Relaxed structures: P6/mmm YSi2(10-11) on Pmc21 AlGaN2(010) [wurtzite (10-10)]

3 cells of YSi2(10-11) on 4 of AlGaN2(010), with [1-10-1] along [20-1]; the film is strained by +3.0% and −4.2% in the plane and +0.2% along its normal. The learned potential PET-MAD placed the film on the substrate, for up to three pairs of terminations. DFT then relaxed up to 6 Å on each side of the interface, with the rest of the substrate held and the rest of the film rigid, and the same atoms of each slab alone.

The interface (32 Al, 32 Ga, 64 N, 30 Si and 15 Y atoms), relaxed in r2SCAN+rVV10:
173
Lattice="6.2829 5.0877 0 -6.2829 5.0877 0 0 0 48" pbc="T T F"
N 0 1.965 7.287
N -3.141 7.053 7.287
N 0 7.053 7.287
N 3.142 7.053 7.287
Ga 0 0.17 7.5
Ga -3.142 5.258 7.5
Ga 0 5.258 7.5
Ga 3.141 5.258 7.5
Al -1.57 2.531 8.049
Al 1.572 2.531 8.049
Al -1.57 7.619 8.049
Al 1.572 7.619 8.049
N -4.712 4.422 8.155
N -1.57 4.422 8.155
N 1.571 4.422 8.155
N 4.713 4.422 8.155
N -1.571 1.895 9.891
N 1.57 1.895 9.891
N -1.571 6.983 9.891
N 1.57 6.983 9.891
Al -4.712 5.1 9.975
Al -1.571 5.1 9.975
Al 1.571 5.1 9.975
Al 4.712 5.1 9.975
Ga -0.001 2.53 10.819
N -3.142 4.499 10.8
N 0 4.499 10.8
N 3.141 4.499 10.8
Ga -3.142 7.618 10.819
Ga -0.001 7.618 10.819
Ga 3.141 7.618 10.819
N 0 9.587 10.8
Ga 0 0.002 12.658
N 0 1.963 12.687
Ga -3.142 5.09 12.658
Ga 0 5.09 12.658
Ga 3.142 5.09 12.658
N -3.142 7.051 12.687
N 0 7.051 12.687
N 3.142 7.051 12.687
Al -1.571 2.544 13.559
Al 1.571 2.544 13.559
N -4.712 4.433 13.597
N -1.571 4.433 13.597
N 1.571 4.433 13.597
N 4.712 4.433 13.597
Al -1.571 7.632 13.559
Al 1.571 7.632 13.559
N -1.571 1.889 15.324
N 1.571 1.889 15.324
N -1.571 6.976 15.324
N 1.571 6.977 15.324
Al -4.712 5.088 15.362
Al -1.571 5.088 15.362
Al 1.571 5.088 15.362
Al 4.712 5.088 15.362
N -3.142 4.507 16.234
N 0 4.507 16.234
N 3.142 4.507 16.234
N 0 9.595 16.234
Ga -3.142 2.546 16.263
Ga 0 2.546 16.263
Ga 3.142 2.546 16.263
Ga 0 7.634 16.263
Ga 0 0.002 18.093
N 0 1.963 18.122
Ga -3.142 5.09 18.093
Ga 0 5.09 18.093
Ga 3.142 5.09 18.093
N -3.142 7.051 18.122
N 0 7.051 18.122
N 3.142 7.051 18.122
Al -1.571 2.544 18.994
Al 1.571 2.544 18.994
N -4.712 4.433 19.032
N -1.571 4.433 19.032
N 1.571 4.433 19.032
N 4.712 4.433 19.032
Al -1.571 7.632 18.994
Al 1.571 7.632 18.994
N -1.571 1.889 20.759
N 1.571 1.889 20.759
Al -4.712 5.088 20.797
Al -1.571 5.088 20.797
Al 1.571 5.088 20.797
Al 4.712 5.088 20.797
N -1.571 6.976 20.759
N 1.571 6.977 20.759
Ga -3.142 2.546 21.698
Ga 0 2.546 21.698
Ga 3.142 2.546 21.698
N -3.142 4.507 21.669
N 0 4.507 21.669
N 3.142 4.507 21.669
Ga 0 7.634 21.698
N 0 9.595 21.669
N 0.008 1.954 23.538
Ga -3.158 5.095 23.515
Ga 0.016 5.095 23.515
Ga 3.143 5.081 23.547
N 3.133 7.042 23.538
Ga -0.002 10.169 23.547
N -3.142 7.054 23.563
N 0 7.054 23.562
Al -1.571 2.534 24.376
Al 1.563 2.549 24.424
N -1.571 4.429 24.393
Al -1.571 7.649 24.432
Al 1.578 7.636 24.424
N -4.705 4.439 24.481
N 1.563 4.439 24.482
N 4.712 4.436 24.492
N -1.572 1.845 26.114
Al -1.571 5.095 26.128
N 1.543 1.882 26.197
N -1.571 6.994 26.217
N 1.597 6.969 26.196
Al -4.676 5.07 26.286
Al 1.535 5.069 26.287
Al 4.712 5.056 26.313
Ga -3.097 2.575 27.058
Ga -0.047 2.574 27.058
Ga 3.11 2.567 27.127
N -3.055 4.49 27.093
N -0.087 4.49 27.093
Ga 0.031 7.654 27.127
N 3.103 4.506 27.165
N 0.039 9.594 27.164
Y -1.567 4.643 29.045
Si -1.563 1.769 29.249
Si -3.613 6.802 29.377
Si 0.478 6.802 29.376
Y 2.725 4.685 29.472
Y 0.425 9.772 29.47
Si 0.557 2.547 29.992
Si 2.595 7.633 29.985
Si -1.567 7.617 30.189
Si -3.672 4.047 31.788
Si 0.539 4.049 31.793
Si 4.717 4.079 31.89
Y -1.566 1.89 32.228
Y -3.654 6.969 32.337
Y 0.521 6.969 32.337
Si -1.567 4.82 32.513
Si -5.734 4.786 32.616
Si 2.603 4.786 32.617
Si 0.528 1.09 34.465
Si -1.566 6.178 34.465
Si 2.622 6.178 34.465
Y -3.66 4.003 34.886
Y 0.529 4.003 34.886
Y 4.717 4.003 34.886
Si -1.566 1.828 35.308
Si -3.66 6.915 35.308
Si 0.529 6.915 35.308
Si -1.566 3.332 37.087
Si 2.622 3.332 37.087
Si 0.528 8.42 37.087
Y 0.526 1.145 37.492
Y -1.568 6.233 37.492
Y 2.621 6.233 37.492
Si -3.662 4.093 37.9
Si 0.527 4.093 37.9
Si 4.715 4.093 37.9
Si -3.657 5.444 39.856
Si 0.532 5.444 39.856
Si 4.721 5.444 39.856
Y -1.57 3.288 39.998
Y 2.619 3.288 39.998
Y 0.525 8.376 39.998
Si 0.531 1.161 40.687
Si -1.564 6.248 40.687
Si 2.625 6.248 40.687

The strained slab of P6/mmm YSi2(10-11) alone (30 Si and 15 Y atoms), relaxed in r2SCAN+rVV10:
45
Lattice="6.2829 5.0877 0 -6.2829 5.0877 0 0 0 25.6" pbc="T T F"
Si -1.56 1.865 7.04
Si -3.655 6.954 7.039
Si 0.534 6.954 7.039
Y -5.75 4.831 7.69
Y -1.561 4.831 7.69
Y 2.628 4.831 7.69
Si 0.534 2.706 7.798
Si -1.561 7.793 7.8
Si 2.628 7.794 7.798
Si -3.655 4.034 9.765
Si 0.533 4.034 9.765
Si 4.722 4.035 9.765
Y -1.561 1.877 10.193
Y -3.655 6.965 10.193
Y 0.533 6.965 10.193
Si -5.749 4.795 10.553
Si -1.561 4.795 10.553
Si 2.628 4.796 10.553
Si 0.534 1.143 12.377
Si -1.56 6.231 12.377
Si 2.628 6.231 12.377
Y -3.654 4.056 12.797
Y 0.535 4.056 12.797
Y 4.723 4.056 12.797
Si -1.56 1.881 13.22
Si -3.654 6.969 13.22
Si 0.535 6.969 13.22
Si -1.56 3.385 14.999
Si 2.628 3.385 14.999
Si 0.534 8.473 14.999
Y 0.532 1.198 15.404
Y -1.562 6.286 15.404
Y 2.627 6.286 15.404
Si -3.656 4.146 15.812
Si 0.533 4.146 15.812
Si 4.721 4.146 15.812
Si -3.651 5.497 17.767
Si 0.538 5.497 17.767
Si 4.727 5.497 17.767
Y -1.564 3.341 17.909
Y 2.625 3.341 17.909
Y 0.531 8.429 17.909
Si 0.537 1.214 18.598
Si -1.558 6.301 18.598
Si 2.631 6.301 18.598
